Relaxed structures from a DFT study of an O vacancy near the interface of Al2O3 on Al0.25Ga0.75N(0001)

They can include metastable forms and reference structures, such as a clean host or a free molecule. Learned potentials proposed many of the starting structures, and made any amorphous part.

A reaction's end (Al71Ga56H6N75O78, charge +2), relaxed in r2SCAN:
286
Lattice="11.4785 0 0 -0.4415 11.47 0 -0.3357 -0.4538 23.5157" pbc="T T T"
N 3.491 0.885 0.025
N 5.577 3.179 0.044
N 2.526 4 0.137
N 10.948 4.795 0.13
N 7.839 5.494 0.071
N 0.801 10.09 0.068
N 0.356 1.681 0.206
N 8.72 2.397 0.159
N 4.711 6.291 0.207
N 6.916 8.592 0.192
N 6.534 0.162 0.326
N 1.734 7.08 0.287
N 10.039 7.843 0.333
N 3.943 9.328 0.263
N 9.113 10.92 0.341
Al 5.175 1.458 0.736
Ga 2.18 2.178 0.735
Ga 7.348 3.719 0.697
Ga 10.473 3.002 0.758
Ga 4.322 4.465 0.776
Ga 1.219 5.255 0.82
Ga 9.567 6 0.819
Ga 6.537 6.763 0.789
Ga 2.563 10.624 0.772
Ga 10.956 11.338 0.815
Al 8.281 0.718 0.891
Al 3.485 7.571 0.857
Ga 0.353 8.351 0.859
Ga 8.664 9.09 0.908
Al 5.663 9.835 0.87
N 5.174 1.391 2.683
N 2.156 2.166 2.711
N 10.516 2.965 2.713
N 7.399 3.723 2.699
N 4.319 4.488 2.739
N 6.523 6.796 2.749
N 3.4 7.556 2.747
N 2.555 10.665 2.735
N 8.241 0.679 2.772
N 1.242 5.301 2.773
N 9.611 6.011 2.774
N 0.395 8.303 2.803
N 8.724 9.087 2.827
N 5.66 9.889 2.759
N 10.95 11.368 2.76
Al 6.504 0.18 3.347
Al 3.447 0.929 3.342
Ga 5.64 3.189 3.326
Ga 2.551 3.972 3.347
Ga 0.368 1.695 3.356
Ga 8.737 2.471 3.358
Ga 10.951 4.742 3.38
Ga 7.832 5.499 3.363
Ga 4.754 6.28 3.361
Al 1.685 7.042 3.383
Ga 10.069 7.804 3.384
Ga 6.952 8.577 3.412
Ga 3.872 9.361 3.358
Ga 0.81 10.112 3.399
Ga 9.165 10.888 3.397
N 6.527 0.17 5.255
N 3.416 0.891 5.266
N 0.324 1.717 5.32
N 8.792 2.468 5.325
N 5.652 3.206 5.295
N 2.555 3.971 5.308
N 10.936 4.7 5.346
N 7.819 5.539 5.327
N 4.803 6.31 5.332
N 1.675 7.032 5.29
N 10.04 7.833 5.343
N 3.85 9.381 5.322
N 6.996 8.557 5.373
N 0.835 10.122 5.351
N 9.179 10.832 5.358
Ga 8.291 0.672 5.925
Ga 5.186 1.42 5.907
Ga 2.109 2.185 5.941
Al 10.516 2.952 5.943
Ga 7.426 3.724 5.913
Ga 4.33 4.499 5.892
Ga 1.23 5.245 5.941
Ga 9.618 6.019 5.914
Al 6.542 6.802 5.913
Ga 3.438 7.576 5.921
Ga 0.352 8.325 5.928
Al 8.741 9.08 5.934
Ga 5.646 9.862 5.923
Al 2.559 10.63 5.926
Ga -0.081 -0.086 5.954
N 6.553 6.803 7.816
N 8.762 9.088 7.845
N 2.581 10.606 7.837
N -0.042 -0.057 7.922
N 8.294 0.693 7.897
N 5.179 1.429 7.873
N 2.079 2.224 7.932
N 10.519 2.899 7.861
N 7.457 3.688 7.879
N 4.292 4.489 7.851
N 1.266 5.214 7.931
N 9.639 6.003 7.869
N 3.447 7.617 7.903
N 0.356 8.314 7.887
N 5.606 9.866 7.894
Al 8.773 2.434 8.447
Ga 5.65 3.219 8.43
Ga 7.865 5.509 8.444
Ga 4.783 6.287 8.401
Ga 6.52 0.183 8.523
Ga 3.41 0.92 8.513
Al 0.352 1.683 8.528
Al 2.588 3.963 8.476
Ga 10.927 4.709 8.5
Ga 1.671 7.039 8.475
Ga 10.072 7.783 8.497
Ga 6.98 8.609 8.452
Al 3.871 9.387 8.462
Ga 0.82 10.091 8.527
Ga 9.212 10.88 8.488
N 8.813 2.446 10.335
N 5.637 3.25 10.384
N 2.678 3.982 10.399
N 7.844 5.515 10.41
N 4.797 6.287 10.359
N 6.965 8.674 10.431
N 3.868 9.42 10.386
N 9.238 10.877 10.442
N 6.475 0.18 10.523
N 3.385 0.891 10.504
N 0.331 1.679 10.484
N 10.904 4.69 10.493
N 1.683 7.022 10.475
N 10.078 7.744 10.459
N 0.868 10.039 10.505
Ga 3.455 7.609 10.818
Ga 7.45 3.686 10.877
Ga 1.258 5.191 10.908
Ga 6.578 6.847 10.944
Ga 5.133 1.507 11.045
Al 10.49 2.917 11.031
Al 4.412 4.535 10.96
Ga 8.792 9.108 10.986
Al 5.611 9.878 11.022
Ga 8.314 0.675 11.064
Ga 2.099 2.232 11.066
Ga 0.346 8.261 11.14
Al 2.555 10.61 11.123
Ga -0.037 -0.17 11.16
Ga 9.566 5.992 11.159
H 4.677 6.677 12.319
H 8.404 0.704 12.599
H 6.598 7.118 12.591
O 7.423 3.321 12.722
O 4.854 4.771 12.721
O 4.011 7.257 12.744
O 1.232 5.021 12.75
O 9.128 8.977 12.816
O 5.328 9.736 12.773
O 4.726 2.096 12.897
O 10.448 2.96 12.861
O 2.624 10.774 12.93
O 1.876 2.459 12.986
O 8.948 6.093 13.01
O -0.198 10.777 12.974
O 0.26 7.898 13.066
Al 5.816 3.385 13.528
Al 8.385 7.657 13.646
Al 8.834 2.785 13.713
Al 0.519 3.593 13.681
Al 0.826 6.384 13.819
Al 4.176 10.673 13.838
Al 5.24 8.246 13.869
Al 10.676 9.282 13.93
Al 3.304 2.287 14.014
Al 3.962 5.638 14.077
Al 1.604 -0.226 14.192
O 8.662 1.253 14.636
O -0.386 5.294 14.559
O 6.991 8.428 14.623
O 2.393 6.239 14.709
O 5.53 0.35 14.793
O 3.993 3.861 14.839
Al 9.306 5.615 14.837
O 5.146 6.692 14.876
O 4.189 9.254 14.92
O 0.412 0.837 15.044
O 3.08 0.804 15.005
O 8.992 3.868 15.046
O 9.627 7.549 14.999
O 6.562 2.907 15.082
O 0.757 9.719 15.117
O 9.474 10.175 15.092
Al 10.155 0.435 15.278
Al 7.019 1.056 15.417
O 0.9 3.369 15.41
O 7.511 5.775 15.498
Al 8.002 9.503 15.81
Al 6.535 7.147 16.045
Al 7.458 4.08 16.193
Al -0.122 4.725 16.334
Al 4.5 0.774 16.351
O 7.225 10.944 16.374
Al 2.28 6.404 16.489
Al 0.552 1.936 16.558
Al 4.322 3.942 16.634
Al 3.993 9.036 16.652
O 10.31 1.263 16.792
O 9.713 5.643 16.781
O 0.645 6.195 16.841
O 2.458 8.14 16.759
Al 0.956 9.181 16.783
Al 9.676 7.436 16.927
O 7.967 8.107 16.909
O 6.158 1.319 17.013
O 3.829 2.318 17.09
O 5.915 4.466 17.245
O 5.295 7.903 17.195
O 3.226 5.176 17.314
O 10.772 8.814 17.279
O 3.934 10.694 17.293
O -0.217 3.399 17.54
O 8.459 3.674 17.664
Al 7.159 0.255 17.915
O 1.526 1.33 17.975
Al 9.595 2.37 17.953
O 1.545 9.841 18.367
O 8.476 1.084 18.629
Al 9.061 5.221 18.557
Al 3.259 2.25 18.792
O 9.714 7.094 18.813
Al 5.062 7.578 18.95
Al 10.271 9.238 18.97
Al 1.512 -0.057 19.119
Al 5.878 4.553 19.099
O 5.888 10.698 19.082
O 2.09 3.601 19.191
O 3.731 8.745 19.189
O 8.662 10.011 19.177
Al 4.075 10.592 19.239
O -0.645 10.944 19.188
Al 0.262 3.37 19.343
Al 2.907 5.23 19.28
O 4.632 5.923 19.319
O 1.67 6.571 19.332
O 3.394 0.55 19.466
O 10.538 2.067 19.48
O 4.767 3.192 19.515
O 10.637 4.844 19.465
Al 1.926 8.379 19.511
Al 9.828 0.397 19.573
O 7.526 5.121 19.576
Al -0.202 6.572 19.685
Al 7.099 9.608 19.737
O 6.493 8.012 19.795
O 0.098 8.425 19.929
O 1.574 -0.332 21.025
O 6.703 1.998 21.213
O 0.537 3.533 21.218
O 3.022 5.045 21.184
O 3.965 10.526 21.182
O 9.272 0.521 21.291
O 2.04 8.596 21.325
O 3.395 2.211 21.441
Al 5.213 2.845 21.435
O 5.78 4.677 21.401
O 10.797 6.282 21.446
O 8.929 3.766 21.477
Al 7.585 5.045 21.526
O 7.227 9.674 21.501
Al 3.171 0.386 21.568
O 8.009 6.844 21.605
O 4.806 7.566 21.584
O 10.014 9.199 21.616
Al 0.464 9.526 21.637
Al 10.583 4.461 21.74
Al 8.319 2.037 21.779
Al 2.225 3.556 21.776
Al 6.614 7.991 21.765
Al 4.456 5.816 21.856
Al 3.654 8.923 21.921
Al 9.619 7.459 22.023
Al 8.739 10.394 22.041
H 0.017 1.204 22.7
H 6.231 -0.309 22.815
H 1.365 6.644 22.782

A reaction's end (Al71Ga56H6N75O78, charge +2), relaxed in r2SCAN:
286
Lattice="11.4785 0 0 -0.4415 11.47 0 -0.3357 -0.4538 23.5157" pbc="T T T"
N 3.489 0.886 0.023
N 5.575 3.179 0.045
N 2.525 4.004 0.134
N 10.944 4.796 0.132
N 7.836 5.495 0.073
N 0.802 10.088 0.068
N 0.353 1.681 0.205
N 8.717 2.397 0.161
N 4.707 6.292 0.213
N 6.914 8.59 0.195
N 6.532 0.16 0.326
N 1.73 7.081 0.289
N 10.034 7.844 0.339
N 3.941 9.326 0.267
N 9.112 10.92 0.345
Al 5.173 1.456 0.734
Ga 2.178 2.179 0.728
Ga 7.345 3.719 0.697
Ga 10.471 3.002 0.757
Ga 4.32 4.464 0.777
Ga 1.216 5.255 0.818
Ga 9.561 6 0.823
Ga 6.535 6.762 0.793
Ga 2.561 10.624 0.77
Ga 10.956 11.337 0.816
Al 8.279 0.717 0.892
Al 3.48 7.57 0.86
Ga 0.35 8.351 0.861
Ga 8.659 9.091 0.913
Al 5.661 9.833 0.872
N 5.167 1.384 2.68
N 2.149 2.161 2.706
N 10.511 2.962 2.712
N 7.393 3.721 2.7
N 4.311 4.485 2.739
N 2.548 10.661 2.733
N 8.234 0.675 2.772
N 1.233 5.298 2.769
N 9.603 6.008 2.78
N 6.516 6.792 2.753
N 3.393 7.553 2.75
N 0.387 8.3 2.805
N 8.715 9.083 2.832
N 5.656 9.883 2.761
N 10.944 11.363 2.761
Al 6.497 0.174 3.348
Al 3.439 0.925 3.339
Ga 5.633 3.183 3.319
Ga 2.541 3.967 3.342
Ga 0.361 1.691 3.354
Ga 8.732 2.466 3.354
Ga 10.945 4.738 3.379
Ga 7.824 5.495 3.368
Ga 4.748 6.276 3.363
Al 1.676 7.038 3.38
Ga 10.062 7.802 3.388
Ga 6.945 8.571 3.418
Ga 3.865 9.359 3.356
Ga 0.804 10.108 3.401
Ga 9.158 10.883 3.399
N 6.518 0.16 5.256
N 3.403 0.883 5.262
N 0.31 1.709 5.318
N 8.783 2.459 5.32
N 5.641 3.194 5.284
N 2.538 3.963 5.3
N 10.927 4.692 5.345
N 7.806 5.532 5.336
N 4.794 6.302 5.336
N 1.661 7.024 5.283
N 10.03 7.83 5.35
N 3.842 9.378 5.317
N 6.985 8.546 5.383
N 0.825 10.114 5.353
N 9.168 10.822 5.362
Ga 8.281 0.665 5.924
Ga 5.173 1.411 5.902
Ga 2.095 2.177 5.937
Al 10.504 2.944 5.943
Ga 7.412 3.709 5.902
Ga 4.314 4.483 5.875
Ga 1.221 5.241 5.944
Ga 9.612 6.012 5.907
Al 6.529 6.794 5.924
Ga 3.422 7.574 5.91
Ga 0.345 8.316 5.933
Al 8.729 9.073 5.94
Ga 5.633 9.854 5.926
Al 2.549 10.621 5.928
Ga 11.388 -0.094 5.955
N 4.266 4.462 7.826
N 6.535 6.789 7.849
N 2.57 10.591 7.836
N -0.058 -0.066 7.922
N 8.282 0.685 7.893
N 5.163 1.418 7.863
N 2.059 2.209 7.923
N 10.5 2.891 7.863
N 7.438 3.665 7.866
N 1.255 5.211 7.934
N 9.633 5.994 7.861
N 3.427 7.615 7.876
N 0.348 8.301 7.893
N 8.742 9.078 7.863
N 5.594 9.852 7.902
Ga 5.627 3.207 8.426
Ga 7.87 5.468 8.41
Ga 4.72 6.262 8.36
Ga 6.505 0.177 8.517
Ga 3.394 0.908 8.507
Al 0.334 1.675 8.53
Al 8.755 2.422 8.454
Al 2.567 3.945 8.471
Ga 10.919 4.699 8.498
Ga 1.675 7.037 8.501
Ga 10.066 7.773 8.494
Ga 6.962 8.613 8.455
Al 3.855 9.367 8.48
Ga 0.808 10.082 8.527
Ga 9.198 10.88 8.492
N 8.784 2.439 10.345
N 4.739 6.239 10.304
N 5.605 3.242 10.374
N 2.648 3.96 10.389
N 7.839 5.48 10.385
N 3.86 9.404 10.388
N 9.213 10.871 10.445
N 6.465 0.173 10.495
N 3.367 0.877 10.486
N 0.305 1.675 10.484
N 10.879 4.687 10.491
N 1.707 7.017 10.494
N 10.071 7.737 10.455
N 6.93 8.63 10.532
N 0.845 10.032 10.501
Ga 6.501 6.779 10.664
Ga 7.406 3.659 10.9
Ga 1.244 5.187 10.897
Ga 5.119 1.49 11.031
Al 10.462 2.914 11.041
Al 4.372 4.518 10.97
Ga 3.502 7.592 10.951
Ga 8.796 9.1 10.991
Ga 8.287 0.666 11.073
Ga 2.081 2.213 11.064
Ga 9.549 5.996 11.136
Ga 0.355 8.246 11.135
Al 5.566 9.903 11.062
Al 2.543 10.592 11.11
Ga -0.051 -0.171 11.156
H 8.33 0.695 12.608
O 4.753 4.752 12.728
O 1.199 5.007 12.733
H 7 6.267 12.686
H 6.27 6.505 12.675
O 4.054 7.465 12.738
O 7.349 3.376 12.75
O 9.214 9.04 12.807
O 5.285 9.925 12.812
O 4.734 2.016 12.866
O 10.409 2.968 12.866
O 2.575 10.784 12.899
O 1.865 2.427 12.991
O 8.876 6.178 13.005
O -0.197 10.823 12.979
O 0.267 7.902 13.059
Al 5.707 3.371 13.624
Al 8.773 2.82 13.737
Al 0.504 3.583 13.669
Al 8.512 7.767 13.702
Al 4.002 6.002 13.792
Al 0.828 6.379 13.805
Al 5.129 8.433 13.86
Al 10.743 9.325 13.928
Al 4.089 10.866 13.901
Al 3.314 2.227 13.991
Al 1.621 -0.231 14.173
O -0.406 5.306 14.533
O 7.026 8.476 14.526
O 8.704 1.264 14.633
O 2.437 6.24 14.627
O 4.138 3.613 14.833
O 5.152 6.831 14.84
O 5.58 0.428 14.86
O 3.162 0.69 14.943
Al 9.3 5.643 14.856
O 9.687 7.561 15.021
O 4.159 9.41 14.97
O 0.472 0.833 15.08
O 6.671 2.903 15.088
O 9.01 3.906 15.058
O 0.765 9.707 15.101
O 9.5 10.198 15.094
Al 10.199 0.462 15.268
O 0.892 3.38 15.399
Al 7.076 1.1 15.461
O 7.504 5.804 15.513
Al 8.008 9.564 15.794
Al 6.534 7.206 15.992
Al 7.472 4.101 16.209
Al -0.11 4.745 16.313
Al 4.577 0.799 16.405
Al 2.341 6.398 16.411
O 7.248 10.983 16.403
Al 0.571 1.958 16.575
Al 4.331 3.901 16.593
O 0.692 6.222 16.741
O 2.493 8.138 16.737
Al 4 9.083 16.684
O 10.327 1.298 16.784
O 9.732 5.674 16.79
Al 0.972 9.155 16.767
Al 9.678 7.465 16.935
O 7.971 8.15 16.859
O 6.209 1.371 17.072
O 3.826 2.291 17.12
O 5.916 4.439 17.233
O 5.317 7.943 17.183
O 3.24 5.153 17.263
O 10.786 8.824 17.284
O 3.973 10.731 17.35
O -0.192 3.432 17.544
O 8.483 3.696 17.672
Al 7.188 0.279 17.956
O 1.534 1.343 17.996
Al 9.619 2.392 17.96
O 1.556 9.836 18.349
O 8.511 1.107 18.649
Al 9.066 5.24 18.563
Al 3.263 2.253 18.816
O 9.711 7.119 18.819
Al 5.079 7.586 18.932
Al 10.285 9.254 18.972
Al 1.53 -0.06 19.115
Al 5.878 4.552 19.074
O 5.916 10.718 19.116
O 2.102 3.618 19.192
O 3.747 8.754 19.182
O 8.676 10.02 19.18
O -0.63 10.954 19.187
Al 0.278 3.396 19.346
Al 2.912 5.244 19.255
O 4.635 5.929 19.282
O 1.664 6.578 19.307
Al 4.102 10.606 19.268
O 3.397 0.549 19.494
O 10.567 2.086 19.484
O 4.776 3.195 19.525
O 10.639 4.866 19.468
Al 1.939 8.383 19.502
Al 9.857 0.417 19.587
O 7.521 5.13 19.572
Al -0.202 6.591 19.697
Al 7.118 9.608 19.745
O 6.502 8.015 19.792
O 0.108 8.438 19.933
O 1.58 -0.341 21.026
O 6.706 2.001 21.215
O 0.543 3.559 21.218
O 3.026 5.063 21.173
O 3.976 10.525 21.195
O 9.287 0.529 21.3
O 2.051 8.589 21.32
O 3.392 2.221 21.44
Al 5.216 2.854 21.431
O 5.778 4.686 21.409
O 8.929 3.772 21.474
Al 7.581 5.048 21.523
O 10.799 6.294 21.454
O 7.24 9.67 21.507
Al 3.172 0.39 21.565
O 8.01 6.844 21.606
O 4.812 7.566 21.583
O 10.019 9.2 21.62
Al 0.472 9.521 21.636
Al 10.582 4.471 21.743
Al 8.321 2.042 21.782
Al 2.231 3.574 21.772
Al 6.617 7.99 21.767
Al 4.456 5.82 21.864
Al 3.659 8.921 21.925
Al 9.616 7.465 22.03
Al 8.748 10.398 22.046
H 0.011 1.201 22.699
H 6.229 -0.313 22.816
H 1.363 6.646 22.783

A reaction's end (Al71Ga56H6N75O78, charge +2), relaxed in HSE06:
286
Lattice="11.4785 0 0 -0.4415 11.47 0 -0.3357 -0.4538 23.5157" pbc="T T T"
N 3.485 0.887 0.026
N 5.57 3.182 0.051
N 2.523 4.003 0.135
N 10.944 4.796 0.139
N 7.833 5.496 0.079
N 0.798 10.091 0.075
N 0.352 1.684 0.215
N 8.717 2.401 0.168
N 4.704 6.294 0.215
N 6.91 8.594 0.196
N 6.529 0.164 0.33
N 1.727 7.083 0.296
N 10.032 7.846 0.338
N 3.938 9.329 0.264
N 9.11 10.923 0.342
Al 5.169 1.459 0.737
Ga 2.178 2.181 0.734
Ga 7.342 3.72 0.7
Ga 10.47 3.004 0.766
Ga 4.315 4.466 0.778
Ga 1.217 5.258 0.822
Ga 9.561 6.003 0.822
Ga 6.531 6.766 0.791
Ga 2.56 10.626 0.772
Ga 10.952 11.341 0.818
Al 8.276 0.719 0.893
Al 3.479 7.574 0.86
Ga 0.347 8.353 0.864
Ga 8.658 9.095 0.91
Al 5.657 9.838 0.871
N 5.167 1.395 2.683
N 2.15 2.169 2.71
N 10.51 2.97 2.721
N 7.392 3.728 2.701
N 4.312 4.492 2.738
N 6.517 6.799 2.749
N 3.395 7.562 2.747
N 2.548 10.669 2.732
N 8.236 0.682 2.772
N 1.235 5.302 2.774
N 9.605 6.015 2.779
N 0.386 8.308 2.807
N 8.718 9.09 2.829
N 5.654 9.891 2.759
N 10.943 11.37 2.761
Al 6.497 0.182 3.344
Al 3.439 0.931 3.341
Ga 5.633 3.193 3.323
Ga 2.547 3.974 3.346
Ga 0.363 1.696 3.354
Ga 8.729 2.475 3.354
Ga 10.945 4.747 3.383
Ga 7.825 5.504 3.364
Ga 4.748 6.284 3.358
Al 1.679 7.046 3.377
Ga 10.062 7.808 3.388
Ga 6.946 8.58 3.41
Ga 3.864 9.367 3.354
Ga 0.805 10.118 3.399
Ga 9.158 10.89 3.396
N 6.52 0.175 5.251
N 3.406 0.896 5.263
N 0.316 1.718 5.317
N 8.781 2.473 5.321
N 5.644 3.211 5.289
N 2.55 3.973 5.304
N 7.811 5.544 5.33
N 4.796 6.314 5.324
N 1.671 7.036 5.28
N 3.842 9.387 5.312
N 0.827 10.129 5.35
N 10.929 4.706 5.353
N 10.033 7.84 5.352
N 6.986 8.563 5.368
N 9.171 10.838 5.356
Ga 8.283 0.678 5.921
Ga 5.176 1.426 5.899
Ga 2.099 2.19 5.939
Al 10.506 2.949 5.93
Ga 7.414 3.728 5.906
Ga 4.323 4.505 5.888
Ga 1.234 5.253 5.932
Ga 9.607 6.024 5.914
Al 6.529 6.81 5.909
Ga 3.433 7.583 5.915
Ga 0.356 8.329 5.92
Al 8.727 9.089 5.93
Ga 5.633 9.868 5.917
Al 2.553 10.632 5.922
Ga 11.389 -0.083 5.956
N 10.506 2.892 7.848
N 4.283 4.495 7.842
N 6.537 6.815 7.812
N 8.741 9.105 7.844
N 2.573 10.607 7.831
N -0.057 -0.056 7.925
N 8.284 0.705 7.892
N 5.167 1.44 7.861
N 2.065 2.227 7.927
N 7.441 3.698 7.874
N 1.274 5.226 7.919
N 9.629 6.008 7.883
N 3.443 7.622 7.882
N 0.366 8.316 7.878
N 5.594 9.873 7.88
Al 8.757 2.447 8.441
Ga 5.631 3.227 8.428
Ga 10.947 4.693 8.438
Ga 7.832 5.516 8.421
Ga 4.763 6.296 8.408
Ga 10.074 7.818 8.444
Ga 6.504 0.188 8.505
Ga 3.401 0.921 8.502
Al 0.34 1.684 8.529
Al 2.586 3.965 8.47
Ga 1.69 7.051 8.494
Ga 6.955 8.621 8.456
Al 3.863 9.382 8.467
Ga 0.816 10.096 8.52
Ga 9.195 10.896 8.494
N 8.789 2.474 10.332
N 4.794 6.28 10.346
N 5.62 3.264 10.379
N 2.672 3.977 10.392
N 10.922 4.671 10.433
N 7.825 5.538 10.419
N 10.087 7.783 10.417
N 6.929 8.691 10.441
N 3.859 9.42 10.374
N 6.465 0.199 10.483
N 3.374 0.891 10.481
N 0.312 1.68 10.491
N 1.712 7.026 10.487
N 0.849 10.041 10.493
N 9.209 10.886 10.459
Ga 9.616 6.001 10.838
Ga 7.415 3.692 10.884
Ga 1.269 5.197 10.891
Ga 3.511 7.606 10.949
Ga 8.282 0.696 11.05
Ga 5.125 1.508 11.021
Al 10.468 2.919 11.036
Al 4.4 4.555 10.974
Ga 6.516 6.871 10.961
Ga 8.758 9.109 10.981
Al 5.572 9.922 11.032
Ga 2.094 2.226 11.056
Ga 0.368 8.259 11.135
Al 2.548 10.603 11.097
Ga -0.053 -0.178 11.159
H 8.289 0.83 12.59
H 6.703 7.151 12.616
O 4.768 4.773 12.744
O 1.146 4.987 12.722
O 7.388 3.533 12.769
O 3.968 7.488 12.755
O 9.1 8.887 12.796
O 5.28 9.909 12.788
O 4.764 2.026 12.853
O 10.403 2.976 12.865
H 8.093 5.34 12.932
O 2.554 10.769 12.89
O 1.888 2.427 12.985
O 0.215 7.855 13.043
O -0.252 10.735 12.973
O 8.794 5.991 13.116
Al 5.7 3.392 13.631
Al 0.514 3.546 13.658
Al 8.257 7.671 13.675
Al 8.769 2.826 13.768
Al 3.998 6.028 13.778
Al 0.816 6.356 13.801
Al 5.141 8.407 13.83
Al 10.633 9.227 13.92
Al 4.077 10.832 13.894
Al 3.336 2.178 13.98
Al 1.137 11.153 14.164
O 8.709 1.253 14.626
O -0.411 5.335 14.581
O 2.425 6.198 14.624
O 6.949 8.519 14.636
O 5.573 0.406 14.845
O 4.16 3.551 14.841
O 5.144 6.82 14.838
O 3.161 0.646 14.933
Al 9.312 5.656 14.987
O 9.555 7.543 14.982
O 4.153 9.383 14.951
O 0.465 0.79 15.065
O 6.706 2.886 15.058
O 9.011 3.911 15.096
O 0.715 9.638 15.098
O 9.464 10.173 15.072
Al 10.191 0.429 15.262
Al 7.073 1.073 15.446
O 0.865 3.35 15.389
O 7.481 5.805 15.574
Al 7.991 9.544 15.809
Al 6.495 7.215 16.026
Al 7.461 4.079 16.231
Al -0.083 4.722 16.322
Al 4.569 0.771 16.392
Al 2.351 6.369 16.409
O 7.261 10.986 16.404
Al 0.563 1.927 16.567
Al 4.329 3.862 16.6
O 2.483 8.114 16.726
Al 3.984 9.066 16.661
O 10.326 1.281 16.771
O 9.741 5.687 16.824
O 0.719 6.178 16.789
Al 0.949 9.107 16.765
O 7.942 8.156 16.911
O 6.202 1.355 17.048
Al 9.619 7.469 16.979
O 3.819 2.257 17.129
O 5.911 4.388 17.247
O 5.281 7.927 17.204
O 3.251 5.126 17.263
O 10.758 8.799 17.293
O 3.967 10.706 17.345
O -0.192 3.411 17.545
O 8.492 3.692 17.685
Al 7.183 0.276 17.946
O 1.522 1.323 17.991
Al 9.627 2.38 17.952
O 1.533 9.808 18.34
O 8.51 1.099 18.639
Al 9.062 5.223 18.591
Al 3.26 2.237 18.823
O 9.692 7.1 18.848
Al 5.056 7.583 18.954
Al 10.285 9.253 18.988
Al 1.526 -0.079 19.108
Al 5.868 4.538 19.087
O 5.911 10.716 19.108
O 2.098 3.6 19.2
O 3.728 8.749 19.207
O 8.676 10.017 19.202
O -0.635 10.948 19.195
Al 0.274 3.381 19.349
Al 2.909 5.228 19.261
O 4.629 5.919 19.287
O 1.662 6.567 19.329
Al 4.096 10.593 19.263
O 3.386 0.531 19.488
O 10.561 2.076 19.481
O 4.766 3.185 19.536
O 10.642 4.852 19.473
Al 1.926 8.372 19.513
Al 9.848 0.411 19.589
O 7.512 5.113 19.583
Al -0.206 6.577 19.701
Al 7.111 9.608 19.747
O 6.483 8.022 19.801
O 0.099 8.423 19.94
O 1.578 -0.352 21.024
O 6.704 2.014 21.228
O 0.539 3.55 21.222
O 3.027 5.048 21.177
O 3.97 10.523 21.195
O 9.276 0.53 21.301
O 2.038 8.586 21.329
O 3.388 2.208 21.441
Al 5.21 2.852 21.443
O 5.772 4.683 21.415
O 8.928 3.771 21.486
Al 7.575 5.043 21.535
O 10.787 6.284 21.456
O 7.236 9.668 21.509
Al 3.166 0.379 21.567
O 8 6.842 21.611
O 4.804 7.561 21.587
O 10.018 9.198 21.625
Al 0.469 9.521 21.646
Al 8.317 2.044 21.791
Al 2.228 3.563 21.772
Al 10.581 4.465 21.75
Al 6.61 7.99 21.77
Al 4.45 5.815 21.867
Al 3.651 8.919 21.921
Al 9.609 7.461 22.028
Al 8.742 10.396 22.042
H 0.008 1.208 22.711
H 6.225 -0.31 22.822
H 1.363 6.65 22.792
